Relaxed surfaces of CsRbLa2Th2Ti2O12 (Pmma)

Miller indices refer to the conventional cell with roughly a = 5.6 Å, b = 5.6 Å, c = 20.1 Å. A slab's termination, or an adsorbate's site, needn't be the most stable one. Unless it was free, the lattice is the bulk crystal's, which may come from another functional.

A (001) slab (2 Cs, 4 La, 24 O, 2 Rb, 4 Th and 4 Ti atoms), relaxed in r2SCAN:
40
Lattice="5.6038 0 0 0 5.6058 0 0 0 33.7285" pbc="T T F"
Cs 0 4.204 8.112
Rb 2.802 1.401 8.594
O 0 1.401 8.815
O 2.802 4.204 8.815
Ti 0 1.401 10.529
Ti 2.802 4.204 10.529
O 1.404 0.004 10.97
O 4.199 0.004 10.97
O 1.404 2.799 10.97
O 4.199 2.799 10.97
La 2.802 1.401 12.771
La 0 4.204 12.761
O 1.4 2.804 14.066
O 4.204 2.804 14.066
O 1.4 5.605 14.066
O 4.204 5.605 14.066
Th 0 1.401 15.464
Th 2.802 4.204 15.464
O 1.401 0 16.864
O 4.203 0 16.864
O 1.401 2.803 16.864
O 4.203 2.803 16.864
Th 2.802 1.401 18.264
Th 0 4.204 18.264
O 1.4 0.001 19.662
O 4.204 0.001 19.662
O 1.4 2.802 19.662
O 4.204 2.802 19.662
La 0 1.401 20.967
La 2.802 4.204 20.958
O 1.404 2.806 22.759
O 4.199 2.806 22.759
O 1.404 5.602 22.759
O 4.199 5.602 22.759
Ti 2.802 1.401 23.2
Ti 0 4.204 23.2
O 2.802 1.401 24.914
O 0 4.204 24.914
Rb 2.802 4.204 25.134
Cs 0 1.401 25.617

A (112) slab (6 Cs, 12 La, 72 O, 6 Rb, 12 Th and 12 Ti atoms), relaxed in r2SCAN:
120
Lattice="7.9264 0 0 0.0028 21.4905 0 0 0 28.6154" pbc="T T F"
O 4.948 3.391 8.148
O 0.979 3.437 8.172
Ti 2.998 3.824 8.569
Ti 6.934 3.823 8.578
O 2.969 0.001 8.98
O 3.045 5.446 9
O 6.882 5.438 9.033
O 6.939 21.488 8.979
La 0.99 1.137 9.449
La 4.954 1.129 9.448
O 0.991 18.266 9.795
O 4.952 18.267 9.794
Cs 2.977 9.374 9.872
O 2.982 2.839 10.122
O 6.925 2.818 10.12
Rb 6.925 9.459 10.136
Th 6.936 19.517 10.349
O 2.97 15.051 10.435
O 6.932 15.052 10.435
Th 2.973 19.517 10.35
O 0.991 20.807 10.858
O 4.955 20.808 10.864
Rb 4.949 5.403 11.002
Cs 1.021 5.636 10.997
Th 0.99 16.263 11.034
Th 4.951 16.263 11.034
O 4.956 11.342 11.334
O 0.978 11.359 11.341
O 2.971 17.539 11.629
O 6.934 17.539 11.629
La 2.969 13.061 11.739
La 6.932 13.067 11.737
O 0.993 2.143 11.885
O 4.951 2.157 11.897
O 1.017 8.604 11.934
O 4.913 8.579 11.938
Ti 2.972 2.59 12.176
Ti 6.942 2.584 12.169
O 0.988 14.239 12.284
O 4.949 14.238 12.284
O 6.955 4.199 12.746
Ti 4.938 10.145 12.728
Ti 0.994 10.161 12.732
O 2.975 20.086 12.658
O 6.935 20.085 12.658
O 2.962 4.205 12.761
O 2.969 10.491 13.025
O 6.928 10.454 13.015
La 0.992 21.32 13.185
La 4.956 21.33 13.193
O 0.989 16.771 13.386
O 4.952 16.772 13.387
O 2.963 1.487 13.748
O 6.944 1.489 13.746
Cs 6.922 7.311 13.731
Rb 2.964 7.538 13.821
Th 2.971 18.053 13.971
Th 6.934 18.053 13.97
O 2.968 13.41 14.061
O 6.932 13.403 14.059
Th 0.987 14.696 14.645
Th 4.951 14.695 14.645
O 0.991 19.338 14.554
O 4.953 19.345 14.557
Rb 0.992 3.72 14.794
Cs 4.961 3.948 14.885
O 0.993 9.771 14.867
O 4.939 9.769 14.869
O 2.97 15.978 15.229
O 6.933 15.977 15.229
La 2.967 11.429 15.43
La 6.929 11.418 15.422
O 0.988 0.767 15.59
O 4.955 0.804 15.601
Ti 2.962 1.098 15.883
Ti 6.945 1.113 15.888
O 0.995 7.053 15.854
O 4.928 7.059 15.87
O 0.984 12.663 15.957
O 4.951 12.663 15.957
O 2.971 18.51 16.332
O 6.936 18.511 16.331
Ti 0.984 8.668 16.439
Ti 4.94 8.675 16.446
O 2.939 2.654 16.681
O 6.969 2.68 16.677
O 2.963 9.115 16.731
O 6.932 9.101 16.718
La 0.99 19.688 16.876
La 4.954 19.682 16.878
O 0.988 15.209 16.986
O 4.951 15.209 16.986
O 2.981 21.389 17.275
O 6.93 21.407 17.281
Cs 2.935 5.623 17.619
Rb 6.934 5.855 17.614
Th 2.969 16.486 17.582
Th 6.934 16.486 17.582
O 2.968 11.942 17.758
O 6.93 11.94 17.752
O 0.989 17.698 18.18
O 4.953 17.696 18.181
Th 0.986 13.231 18.265
Th 4.949 13.232 18.266
Rb 4.957 1.799 18.48
O 0.974 8.42 18.493
O 4.957 8.44 18.495
Cs 0.979 1.885 18.744
O 2.968 14.483 18.821
O 6.933 14.481 18.821
La 2.967 10.121 19.166
La 6.929 10.13 19.167
O 0.911 5.812 19.615
O 5.001 5.82 19.583
O 0.987 11.257 19.635
O 4.946 11.261 19.637
Ti 0.958 7.434 20.046
Ti 4.949 7.435 20.038
O 2.977 7.821 20.444
O 6.935 7.867 20.468

A (113) slab (8 Cs, 16 La, 96 O, 8 Rb, 16 Th and 16 Ti atoms), relaxed in r2SCAN with the first 64 atoms held:
160
Lattice="7.9264 0 0 -3.959 23.2459 0 0 0 30.3616" pbc="T T F"
O 0.991 16.658 12.627
O 4.954 16.658 12.627
O -0.992 13.24 12.897
O 2.971 13.239 12.899
O 0.985 9.566 13.016
O 4.956 9.565 13.018
La -2.972 21.191 13.019
La 0.991 21.197 13.022
O 2.969 2.363 13.342
O 6.932 2.354 13.337
Th -0.991 17.861 13.343
Th 2.972 17.861 13.343
O 0.988 6.703 13.619
O 4.952 6.694 13.614
Th 0.99 14.441 13.613
Th 4.953 14.441 13.613
La -0.993 11.111 13.937
La 2.971 11.106 13.934
O -0.994 22.738 13.938
O 2.977 22.737 13.94
O -2.973 19.062 14.059
O 0.99 19.063 14.057
O -0.992 15.644 14.329
O 2.971 15.645 14.329
Ti 0.988 8.176 14.496
Ti 4.952 8.169 14.492
O 0.99 12.226 14.601
O 4.951 12.226 14.601
O 2.971 8.55 14.723
O -0.994 8.554 14.716
Cs 6.932 5.15 15.001
Rb 0.987 1.593 15.19
Rb 2.969 5.437 15.172
Cs 4.95 1.879 15.36
O -2.973 21.726 15.638
O 0.991 21.722 15.645
O -0.993 18.049 15.761
O 2.972 18.049 15.761
Ti -0.991 22.099 15.865
Ti 2.972 22.106 15.869
O 0.989 14.631 16.032
O 4.952 14.631 16.032
O -0.993 11.212 16.304
O 2.97 11.213 16.303
O 0.992 7.538 16.423
O 4.947 7.539 16.422
La -2.973 19.17 16.428
La 0.99 19.164 16.424
O 2.968 0.327 16.742
O 6.931 0.336 16.748
Th -0.993 15.834 16.748
Th 2.971 15.834 16.748
O 0.987 4.667 17.019
O 4.95 4.676 17.025
Th 0.988 12.414 17.019
Th 4.952 12.414 17.019
La -0.994 9.079 17.339
La 2.969 9.084 17.343
O -0.988 20.71 17.345
O 2.967 20.711 17.344
O 0.989 17.035 17.464
O 4.952 17.036 17.463
O -0.993 13.618 17.735
O 2.97 13.617 17.735
Cs -0.987 9.995 8.204
Rb 2.973 10.05 8.435
O 0.996 2.309 8.729
O 4.955 2.272 8.699
O -0.994 22.021 8.897
O 2.976 22.02 8.896
Ti 2.974 2.613 9.2
Ti 6.913 2.612 9.201
O -2.972 18.682 9.257
O 0.99 18.683 9.256
O -0.991 15.401 9.472
O 2.972 15.401 9.473
La 0.991 23.035 9.541
La -2.972 23.044 9.552
O 3.022 4.129 9.92
O 6.869 4.122 9.928
O 0.997 11.703 9.856
O 4.948 11.707 9.855
O 0.972 8.899 10.03
O 4.979 8.907 10.024
Th -0.991 19.818 9.963
Th 2.973 19.818 9.963
Th 0.99 16.479 10.228
Th 4.954 16.479 10.228
O 6.924 1.356 10.546
La -0.991 13.214 10.526
La 2.972 13.221 10.528
O 2.978 1.364 10.55
O -2.972 21.056 10.654
O 0.991 21.055 10.655
O -0.991 17.704 10.971
O 2.972 17.704 10.972
Ti 0.992 10.286 11.082
Ti 4.959 10.291 11.08
O 0.989 14.343 11.218
O 4.954 14.343 11.219
Cs 2.996 7.267 11.351
O -0.991 10.617 11.37
O 2.973 10.601 11.359
Rb -0.994 7.571 11.61
Rb 4.945 3.83 11.858
Cs 0.984 4.042 11.908
O 0.988 0.461 12.204
O 4.949 0.464 12.205
O -0.99 20.094 12.311
O 2.972 20.094 12.311
Ti 2.973 0.85 12.521
Ti 6.928 0.842 12.517
Ti 0.983 6.18 17.84
Ti 4.954 6.187 17.845
O 0.987 10.182 18.051
O 4.952 10.181 18.051
O -0.993 6.565 18.156
O 2.969 6.568 18.157
Cs 2.972 2.988 18.454
Rb 6.938 3.199 18.503
Rb 0.991 22.704 18.751
O -2.976 19.674 19.003
O 0.989 19.658 18.991
Cs -2.999 23.009 19.01
O -0.992 15.932 19.143
O 2.969 15.932 19.143
Ti -0.995 19.99 19.279
Ti 2.965 19.984 19.281
O 0.988 12.572 19.39
O 4.951 12.572 19.39
O -0.994 9.221 19.706
O 2.97 9.22 19.708
O 0.978 5.666 19.811
O 4.958 5.674 19.816
La 0.988 17.062 19.836
La 4.952 17.054 19.834
Th -0.992 13.796 20.134
Th 2.969 13.797 20.133
O -0.975 21.377 20.331
O 2.945 21.368 20.338
O 0.934 2.9 20.442
O 5.014 2.908 20.433
Th 0.988 10.458 20.398
Th 4.951 10.458 20.398
O -1 18.573 20.506
O 2.975 18.568 20.507
La -0.994 7.24 20.821
La 2.969 7.231 20.81
O 0.988 14.875 20.89
O 4.952 14.874 20.889
O -0.993 11.593 21.105
O 2.969 11.593 21.104
Ti 0.982 4.416 21.161
Ti 4.969 4.417 21.161
O 0.991 8.254 21.465
O 4.948 8.255 21.465
O 2.96 4.72 21.632
O 6.927 4.758 21.662
Rb -2.976 20.226 21.927
Cs 0.984 20.281 22.157

A (111) slab (6 Cs, 12 La, 72 O, 6 Rb, 12 Th and 12 Ti atoms), relaxed in r2SCAN:
120
Lattice="7.9264 0 0 -3.9618 20.3647 0 0 0 27.699" pbc="T T F"
O 4.956 4.709 8.131
O 0.991 4.76 8.148
O -0.996 16.231 8.44
O 2.968 16.23 8.439
Ti -1.001 5.209 8.478
Ti 2.992 5.21 8.472
O -1.05 6.883 8.637
O 3.043 6.888 8.609
Cs 2.976 10.677 8.934
Th -2.976 17.566 8.881
Th 0.989 17.566 8.881
O -0.993 18.872 9.018
O 2.97 18.871 9.017
Rb -1.004 10.821 9.188
O 2.97 1.582 9.56
O 6.938 1.579 9.56
La 0.991 2.698 9.804
La 4.955 2.69 9.807
O 0.979 12.947 10.035
O 4.953 12.929 10.031
La -0.996 14.608 10.137
La 2.967 14.602 10.138
O 2.985 4.538 10.179
O 6.926 4.517 10.179
O -2.978 15.934 10.416
O 0.987 15.936 10.416
Rb 4.948 7.076 10.62
Cs 1.016 7.291 10.584
O -2.975 18.61 10.911
O 0.989 18.612 10.911
O 1.02 10.348 11.111
O 4.906 10.323 11.117
Th -0.992 20.042 11.08
Th 2.972 20.042 11.08
O 0.99 0.981 11.422
O 4.953 0.983 11.427
Ti 0.992 12.018 11.63
Ti 4.933 12.003 11.628
O -1 12.374 11.829
O 2.968 12.415 11.839
O 0.995 4.024 12.015
O 4.952 4.037 12.025
Ti 2.974 4.533 12.238
Ti 6.943 4.522 12.233
O -0.995 15.466 12.318
O 2.967 15.474 12.318
O -0.971 6.206 12.559
O 2.962 6.22 12.571
Th -2.976 16.863 12.666
Th 0.987 16.863 12.666
O -0.994 18.23 12.864
O 2.97 18.232 12.865
Cs -1.004 9.365 13.033
Rb 2.962 9.591 13.087
O 2.973 0.624 13.387
O 6.933 0.625 13.387
La 0.99 1.911 13.644
La 4.954 1.921 13.65
O 0.991 12.052 13.749
O 4.939 12.053 13.75
O 2.965 3.685 13.95
O 6.944 3.684 13.949
La -0.997 13.816 14.049
La 2.966 13.826 14.055
O 0.983 15.113 14.312
O 4.95 15.112 14.312
Rb 0.994 6.146 14.612
Cs 4.96 6.372 14.666
O -2.975 17.87 14.834
O 0.988 17.872 14.835
Th -0.993 19.238 15.033
Th 2.971 19.239 15.033
O 0.994 9.517 15.128
O 4.927 9.531 15.14
O 0.989 0.263 15.381
O 4.952 0.271 15.381
Ti 0.982 11.204 15.461
Ti 4.939 11.215 15.466
O -0.996 11.7 15.674
O 2.961 11.713 15.684
O 0.988 3.322 15.86
O 4.956 3.363 15.87
Ti 2.964 3.719 16.069
Ti 6.949 3.734 16.071
O -0.997 14.754 16.272
O 2.966 14.756 16.277
O -0.95 5.414 16.582
O 2.936 5.389 16.588
Th -2.977 16.059 16.619
Th 0.986 16.06 16.619
O -0.994 17.49 16.788
O 2.969 17.492 16.788
Cs 2.941 8.446 17.115
Rb -0.992 8.661 17.079
O -0.992 20.165 17.283
O 2.972 20.168 17.283
O 0.971 11.199 17.52
O 4.957 11.22 17.52
La 0.989 1.135 17.561
La 4.953 1.129 17.562
O 2.977 2.79 17.664
O 6.93 2.808 17.668
La -0.999 13.047 17.892
La 2.965 13.039 17.895
O 0.986 14.155 18.139
O 4.945 14.158 18.139
Rb 4.96 4.916 18.511
O -2.975 17.23 18.682
O 0.988 17.23 18.681
Cs 0.98 5.06 18.765
Th -0.994 18.536 18.818
Th 2.971 18.536 18.818
O 0.913 8.849 19.09
O 5.007 8.854 19.062
Ti 0.964 10.527 19.227
Ti 4.957 10.528 19.221
O -2.974 19.872 19.26
O 0.991 19.871 19.259
O -1 11.028 19.568
O 2.965 10.977 19.551

A (113) slab (8 Cs, 16 La, 96 O, 8 Rb, 16 Th and 16 Ti atoms), relaxed in r2SCAN with the first 60 atoms held:
160
Lattice="7.9264 0 0 -3.959 23.2459 0 0 0 30.02" pbc="T T F"
O -0.993 11.212 12.728
O 2.97 11.213 12.727
O 0.992 7.538 12.847
O 4.947 7.539 12.846
La 0.99 19.164 12.848
La -2.973 19.17 12.851
O 2.968 0.327 13.166
O 6.931 0.336 13.171
Th -0.993 15.834 13.172
Th 2.971 15.834 13.172
O 0.987 4.667 13.443
O 4.95 4.676 13.449
Th 0.988 12.414 13.443
Th 4.952 12.414 13.442
La -0.994 9.079 13.763
La 2.969 9.084 13.767
O -0.988 20.71 13.769
O 2.967 20.711 13.768
O 0.989 17.035 13.888
O 4.952 17.036 13.886
O -0.993 13.618 14.159
O 2.97 13.617 14.159
Ti 0.987 6.142 14.321
Ti 4.95 6.149 14.325
O 0.987 10.199 14.43
O 4.952 10.199 14.43
O 2.968 6.527 14.546
O -0.994 6.523 14.552
Cs 2.968 3.123 14.83
Rb 6.931 3.41 15.001
Rb 0.99 22.811 15.019
Cs -2.973 23.098 15.19
O -2.973 19.695 15.474
O 0.988 19.699 15.468
O -0.992 16.022 15.59
O 2.969 16.022 15.59
Ti -0.993 20.079 15.699
Ti 2.971 20.072 15.695
O 0.988 12.604 15.861
O 4.951 12.604 15.861
O -0.995 9.186 16.132
O 2.969 9.185 16.134
O 0.982 5.512 16.251
O 4.953 5.511 16.252
La 0.988 17.143 16.257
La 4.952 17.137 16.253
Th -0.994 13.807 16.577
Th 2.969 13.807 16.578
O 2.971 21.545 16.571
O -0.993 21.555 16.577
O 4.949 2.64 16.849
Th 0.987 10.387 16.848
Th 4.95 10.387 16.848
O 0.986 2.649 16.854
La -0.995 7.057 17.172
La 2.968 7.052 17.169
O -0.997 18.684 17.173
O 2.974 18.683 17.174
O 0.988 15.009 17.292
O 4.951 15.008 17.293
Rb -1.084 8.17 8.187
Cs 1.224 4.272 8.344
O 0.97 0.289 8.442
O 4.91 0.345 8.53
O -0.983 20.057 8.713
O 2.969 20.059 8.716
Ti 2.99 0.606 8.995
Ti 7.001 0.622 8.979
O 0.992 16.693 9.079
O 4.951 16.695 9.078
O -0.992 13.395 9.31
O 2.969 13.39 9.298
La -2.968 21.014 9.361
La 0.993 21.029 9.378
O 2.871 2.183 9.629
O 7.097 2.203 9.589
O 0.94 9.716 9.719
O 4.994 9.749 9.742
O 0.948 6.813 9.815
Th -0.99 17.785 9.791
Th 2.971 17.788 9.79
O 4.964 6.881 9.856
Th 0.994 14.443 10.052
Th 4.947 14.443 10.053
La 2.969 11.141 10.322
La -0.993 11.189 10.371
O -1.012 22.67 10.375
O 3.001 22.704 10.373
O -2.972 19.061 10.477
O 0.99 19.062 10.477
Ti 0.99 8.256 10.827
O -0.992 15.706 10.789
O 2.971 15.703 10.788
Ti 4.916 8.283 10.861
O 1 12.339 11.058
O 4.94 12.344 11.06
O -0.98 8.558 11.201
O 2.953 8.6 11.217
Cs 6.889 5.409 11.341
Rb 2.992 5.691 11.503
Cs 4.981 2.022 11.648
Rb 0.99 1.738 11.697
O -2.972 21.706 12.025
O 0.999 21.703 12.012
O -0.992 18.089 12.135
O 2.972 18.087 12.134
O 0.989 14.671 12.432
O 4.953 14.674 12.433
Ti -0.997 22.059 12.357
Ti 2.974 22.067 12.36
O -0.994 11.55 17.588
O 2.968 11.548 17.587
Ti 0.991 4.163 17.663
Ti 4.947 4.154 17.66
O 0.987 8.132 17.885
O 4.948 8.134 17.886
O 2.967 4.515 17.995
O 6.922 4.518 18.008
Rb 2.963 1.238 18.323
Cs 6.899 0.954 18.372
Rb -2.998 20.53 18.517
Cs 1.032 20.812 18.679
O -2.958 17.622 18.803
O 0.974 17.664 18.819
O -1.005 13.883 18.962
O 2.981 13.877 18.96
O 0.986 10.515 19.231
O 4.95 10.518 19.232
Ti 3.004 17.939 19.159
Ti -0.995 17.965 19.193
O -0.996 7.16 19.543
O 2.966 7.16 19.543
O 4.92 3.518 19.647
O 1.007 3.551 19.645
La 0.988 15.032 19.649
La 4.952 15.08 19.698
Th -1 11.779 19.968
Th 2.974 11.778 19.967
Th 0.984 8.436 20.229
Th 4.949 8.433 20.23
O 2.957 19.341 20.164
O -0.954 19.408 20.205
O -0.946 16.505 20.301
O 2.927 16.472 20.278
O 1.083 0.792 20.391
O 4.783 0.772 20.431
La 6.928 5.192 20.642
La 2.963 5.207 20.659
O 0.987 12.827 20.71
O 4.951 12.832 20.722
O -0.997 9.528 20.941
O 2.97 9.527 20.942
Ti 0.963 2.369 21.025
Ti 4.879 2.354 21.041
O 0.978 6.165 21.307
O 4.952 6.163 21.304
O 6.97 2.631 21.49
O 2.983 2.687 21.578
Cs -1.229 21.949 21.676
Rb 1.079 18.051 21.833

A (211) slab (10 Cs, 20 La, 120 O, 10 Rb, 20 Th and 20 Ti atoms), relaxed in r2SCAN with the first 72 atoms held:
200
Lattice="12.5314 0 0 -5.0118 20.132 0 0 0 28.593" pbc="T T F"
O 2.509 3.791 12.082
O 8.775 3.791 12.083
O 4.388 9.077 12.051
Ti 4.388 7.375 12.264
La 8.148 17.004 12.319
O 2.508 1.014 12.431
O 8.774 1.014 12.431
La 10.654 5.163 12.542
Ti 1.883 14.777 12.599
Rb 8.148 12.793 12.848
O 1.883 13.074 12.812
O -2.502 18.37 12.78
O 3.763 18.37 12.779
Th 4.388 2.482 12.879
O 0.007 7.02 12.941
O 6.27 7.019 12.937
O -2.507 15.297 13.165
O 3.76 15.298 13.168
Th 5.642 19.835 13.227
O 0.002 3.947 13.326
O 6.268 3.947 13.327
O 8.148 9.243 13.293
Rb 1.883 9.524 13.258
Ti 8.148 7.54 13.507
La -0.623 17.154 13.564
O 0.003 1.171 13.675
O 6.268 1.171 13.675
La 1.883 5.313 13.786
Ti 5.642 14.942 13.841
O 1.256 18.526 14.023
O 7.522 18.526 14.024
Th 8.148 2.638 14.122
Cs -0.623 12.618 14.133
O 5.642 13.24 14.055
O 3.759 7.176 14.184
O 10.026 7.176 14.188
O 1.26 15.453 14.409
O 7.524 15.453 14.405
O -0.623 9.389 14.538
Cs 5.642 10.011 14.46
Th -3.129 19.991 14.471
O 3.763 4.103 14.57
O 10.029 4.103 14.569
Ti -0.623 7.688 14.752
La 3.136 17.317 14.807
O 3.762 1.327 14.918
O 10.028 1.327 14.918
La 5.642 5.475 15.029
Ti -3.129 15.09 15.086
Rb 3.136 13.105 15.335
O -3.129 13.386 15.3
O -1.249 18.682 15.266
O 5.017 18.682 15.267
Th -0.623 2.794 15.366
O 1.258 7.332 15.425
O 7.526 7.332 15.428
Th 5.642 0.015 15.714
Rb 9.402 9.836 15.745
O -1.251 15.61 15.656
O 5.012 15.609 15.652
O 1.256 4.259 15.814
O 7.521 4.259 15.813
O 3.136 9.555 15.781
Ti 3.136 7.852 15.994
La 6.896 17.466 16.051
O 1.257 1.483 16.162
O 7.522 1.483 16.162
La 9.402 5.625 16.274
Ti 0.63 15.254 16.329
O 0.63 13.553 16.542
O -3.756 18.838 16.51
O 2.51 18.838 16.511
O 4.337 5.688 8.149
O 2.497 16.144 8.223
Rb -0.772 8.341 8.341
O 10.238 3.014 8.406
Cs 2.936 10.007 8.397
O 7.701 14.677 8.436
O 5.167 8.55 8.469
Th 3.401 18.827 8.489
Cs 9.22 12.107 8.648
O 2.722 13.077 8.6
O 9.942 0.199 8.753
O 3.999 0.591 8.831
La -0.703 4.404 8.776
La -3.009 16.224 8.764
Ti 5.454 6.878 8.851
Ti 3.263 14.682 9.008
O -1.275 17.695 9.069
O 5.145 17.752 9.062
O 7.313 6.551 9.197
Th 5.614 1.913 9.289
O 10.367 6.285 9.345
O 9.27 8.89 9.501
O 7.36 0.419 9.579
O 1.257 3.453 9.563
O 5.052 14.732 9.581
O -1.289 14.888 9.641
O 7.4 3.205 9.705
Th 6.861 19.392 9.663
O 0.689 6.34 9.809
Ti 8.94 7.188 9.857
La 0.557 16.581 9.867
La 2.953 4.9 9.998
Ti 6.929 14.398 10.017
O -3.916 17.863 10.016
O 1.17 0.473 10.079
Th 9.404 2.181 10.236
Rb 0.589 12.579 10.219
O 7.031 12.68 10.315
O 2.609 18.012 10.321
Rb 6.726 9.649 10.529
O 4.92 6.545 10.639
Th -1.845 19.518 10.551
O 4.857 3.544 10.686
O 0.73 9.056 10.677
O 2.482 14.996 10.74
O 11.284 3.614 10.843
O -3.711 15.046 10.79
O 11.252 0.839 11.152
O 5.11 0.869 11.24
La 6.875 4.898 11.239
Ti 0.879 7.381 11.222
La 4.486 16.723 11.17
Cs 4.341 12.312 11.4
Ti -1.913 14.565 11.403
O -1.918 12.835 11.496
O 0.072 18.21 11.477
O 6.284 18.268 11.539
Th 0.687 2.305 11.579
O 8.763 6.853 11.73
O 2.56 6.844 11.755
Cs -1.916 9.815 11.895
O 0.055 15.177 11.944
O 6.268 15.244 12.022
Th 1.901 19.649 12.029
Th 3.118 2.98 16.564
O -1.249 7.385 16.571
O 4.964 7.452 16.649
Cs 6.935 12.814 16.698
O 2.459 15.786 16.838
O -3.744 15.776 16.863
Th 9.344 0.192 17.014
O 4.947 4.419 17.116
O 11.266 4.361 17.054
O 6.937 9.794 17.097
Ti 6.932 8.064 17.19
Cs 0.678 10.317 17.193
O 4.92 1.629 17.353
O 11.31 1.658 17.441
La 0.533 5.906 17.423
Ti 4.14 15.248 17.371
La -1.856 17.732 17.354
O 6.267 19.015 17.75
O 8.73 7.583 17.803
O 2.537 7.633 17.853
O 4.289 13.573 17.916
O 0.162 19.085 17.907
Th 6.864 3.111 18.042
O 0.099 16.084 17.954
Rb -1.708 12.98 18.064
O 2.41 4.617 18.272
O -2.012 9.949 18.278
Th 0.626 0.316 18.357
Rb 4.429 10.05 18.374
O 8.861 2.024 18.514
O 8.935 4.766 18.577
Ti -1.91 8.231 18.576
La 2.066 17.729 18.595
La 4.462 6.048 18.726
Ti 8.61 15.442 18.736
O 4.33 16.289 18.784
Th 10.69 3.237 18.93
O -2.381 19.424 18.888
O 2.671 2.078 19.014
O 6.308 7.741 18.952
O -0.033 7.897 19.012
O 3.762 19.176 19.03
O 8.281 13.739 19.092
O 7.183 16.344 19.248
Th 4.416 0.584 19.304
O -2.294 16.078 19.396
O -0.126 4.877 19.531
O 6.294 4.934 19.524
Ti 1.756 7.947 19.585
Ti -0.435 15.751 19.742
O 6.032 1.906 19.762
O 0.089 2.298 19.839
La 8.028 6.405 19.829
La 5.722 18.225 19.817
Cs 8.331 10.522 19.945
O 2.297 9.552 19.993
Th 1.618 3.802 20.104
O -0.148 14.079 20.124
O 9.849 7.952 20.157
Cs 2.083 12.622 20.196
O 7.312 19.615 20.187
Rb 5.791 14.288 20.252
O 2.521 6.485 20.37
O 0.682 16.941 20.444
